Relaxed structures from a DFT study of these cases:
- perovskite SrTiO3 with 5 Ca for Sr in 8 formula units; one quasi-random cell, stress-free
- perovskite CaTiO3; stress-free

They can include metastable forms, forms that only their symmetry keeps from distorting, and reference structures, such as a clean host or a free molecule. Many lattices were held, and may come from another functional. Learned potentials proposed many of the starting structures, and made any amorphous part.

A crystal, started in the perovskite structure (Ca5Sr3Ti8O24), loosely relaxed in PBEsol with the lattice free:
{"group": "Pmm2", "cell": {"a": 7.654, "b": 7.655, "c": 7.811}, "sites": [["Ca", "1a", 0, 0, 0.495], ["Ca", "1a", 0, 0, 0.944], ["Ca", "1c", 0.5, 0, 0.4778], ["Ca", "1c", 0.5, 0, 0.9733], ["Ca", "1d", 0.5, 0.5, 0.4491], ["O", "2e", 0.2371, 0, 0.3098], ["O", "2e", 0.277, 0, 0.7271], ["O", "2f", 0.2274, 0.5, 0.786], ["O", "2f", 0.2677, 0.5, 0.2301], ["O", "2g", 0, 0.2216, 0.7185], ["O", "2g", 0, 0.2636, 0.2928], ["O", "2h", 0.5, 0.2215, 0.2261], ["O", "2h", 0.5, 0.2586, 0.8003], ["O", "4i", 0.2151, 0.2129, 0.0099], ["O", "4i", 0.2906, 0.2837, 0.5085], ["Sr", "1b", 0, 0.5, 0.0121], ["Sr", "1b", 0, 0.5, 0.5093], ["Sr", "1d", 0.5, 0.5, 0.0006], ["Ti", "4i", 0.2463, 0.2408, 0.2411], ["Ti", "4i", 0.2571, 0.2522, 0.7371]]}

A crystal, started in the perovskite structure (Ca5Sr3Ti8O24), relaxed in PBEsol with the lattice free:
{"group": "Pm", "cell": {"a": 7.694, "b": 7.663, "c": 7.696, "beta": 90.44}, "sites": [["Ca", "1a", 0.4816, 0, 0.0185], ["Ca", "1a", 0.4896, 0, 0.5276], ["Ca", "1a", 0.9853, 0, 0.5178], ["Ca", "1a", 0.9873, 0, 0.0252], ["Ca", "1b", 0.5218, 0.5, 0.9918], ["O", "1a", 0.2322, 0, 0.707], ["O", "1a", 0.3103, 0, 0.2774], ["O", "1a", 0.7257, 0, 0.2096], ["O", "1a", 0.8051, 0, 0.7715], ["O", "1b", 0.2272, 0.5, 0.2298], ["O", "1b", 0.2911, 0.5, 0.7873], ["O", "1b", 0.7258, 0.5, 0.7358], ["O", "1b", 0.7845, 0.5, 0.273], ["O", "2c", 0.0091, 0.2082, 0.2811], ["O", "2c", 0.0099, 0.2781, 0.7206], ["O", "2c", 0.2245, 0.2078, 0.0004], ["O", "2c", 0.2894, 0.2737, 0.5001], ["O", "2c", 0.5082, 0.2849, 0.2103], ["O", "2c", 0.5096, 0.2096, 0.7839], ["O", "2c", 0.7246, 0.2162, 0.4987], ["O", "2c", 0.7896, 0.2705, 0.9996], ["Sr", "1b", 0.0133, 0.5, 0.9917], ["Sr", "1b", 0.0166, 0.5, 0.4919], ["Sr", "1b", 0.5141, 0.5, 0.491], ["Ti", "2c", 0.2506, 0.246, 0.7571], ["Ti", "2c", 0.2535, 0.2455, 0.2573], ["Ti", "2c", 0.7476, 0.2466, 0.2529], ["Ti", "2c", 0.7523, 0.2455, 0.7588]]}

A crystal, started in the perovskite structure (Ca5Sr3Ti8O24), relaxed in r2SCAN+rVV10 with the lattice free:
{"group": "Pm", "cell": {"a": 7.701, "b": 7.68, "c": 7.704, "beta": 90.32}, "sites": [["Ca", "1a", 0.4838, 0, 0.0174], ["Ca", "1a", 0.4914, 0, 0.5256], ["Ca", "1a", 0.9872, 0, 0.5167], ["Ca", "1a", 0.9885, 0, 0.0233], ["Ca", "1b", 0.5198, 0.5, 0.9927], ["O", "1a", 0.2327, 0, 0.7087], ["O", "1a", 0.3083, 0, 0.2769], ["O", "1a", 0.7254, 0, 0.2128], ["O", "1a", 0.8025, 0, 0.7709], ["O", "1b", 0.2286, 0.5, 0.2298], ["O", "1b", 0.2897, 0.5, 0.7858], ["O", "1b", 0.7272, 0.5, 0.7373], ["O", "1b", 0.7838, 0.5, 0.2715], ["O", "2c", 0.0089, 0.2094, 0.2803], ["O", "2c", 0.0096, 0.2764, 0.7215], ["O", "2c", 0.2252, 0.2089, 0.0003], ["O", "2c", 0.2884, 0.2725, 0.5001], ["O", "2c", 0.5081, 0.2836, 0.2112], ["O", "2c", 0.5093, 0.2112, 0.7833], ["O", "2c", 0.7253, 0.2179, 0.499], ["O", "2c", 0.7887, 0.2685, 0.9998], ["Sr", "1b", 0.0123, 0.5, 0.9926], ["Sr", "1b", 0.0154, 0.5, 0.4928], ["Sr", "1b", 0.5135, 0.5, 0.4924], ["Ti", "2c", 0.2511, 0.2458, 0.7568], ["Ti", "2c", 0.254, 0.2456, 0.2569], ["Ti", "2c", 0.7482, 0.2466, 0.2527], ["Ti", "2c", 0.7527, 0.2455, 0.7585]]}

A crystal, started in the perovskite structure (Ca5Sr3Ti8O24), relaxed in LDA with the lattice free:
{"group": "Pm", "cell": {"a": 7.609, "b": 7.594, "c": 7.619, "beta": 90.47}, "sites": [["Ca", "1a", 0.4813, 0, 0.0183], ["Ca", "1a", 0.4895, 0, 0.5285], ["Ca", "1a", 0.9861, 0, 0.518], ["Ca", "1a", 0.9874, 0, 0.0257], ["Ca", "1b", 0.5276, 0.5, 0.9903], ["O", "1a", 0.2305, 0, 0.7069], ["O", "1a", 0.3109, 0, 0.2792], ["O", "1a", 0.7237, 0, 0.2075], ["O", "1a", 0.8063, 0, 0.7737], ["O", "1b", 0.225, 0.5, 0.2306], ["O", "1b", 0.292, 0.5, 0.7896], ["O", "1b", 0.724, 0.5, 0.7345], ["O", "1b", 0.7838, 0.5, 0.2752], ["O", "2c", 0.0069, 0.2069, 0.2826], ["O", "2c", 0.0087, 0.2792, 0.7204], ["O", "2c", 0.2218, 0.2063, 0.0017], ["O", "2c", 0.2891, 0.2743, 0.5013], ["O", "2c", 0.5066, 0.2861, 0.2094], ["O", "2c", 0.5082, 0.2081, 0.7857], ["O", "2c", 0.7221, 0.2139, 0.4997], ["O", "2c", 0.7887, 0.273, 0.0002], ["Sr", "1b", 0.0149, 0.5, 0.9897], ["Sr", "1b", 0.0189, 0.5, 0.4911], ["Sr", "1b", 0.5151, 0.5, 0.4882], ["Ti", "2c", 0.2534, 0.2462, 0.756], ["Ti", "2c", 0.2558, 0.2458, 0.255], ["Ti", "2c", 0.7504, 0.2462, 0.2521], ["Ti", "2c", 0.7544, 0.2456, 0.7567]]}
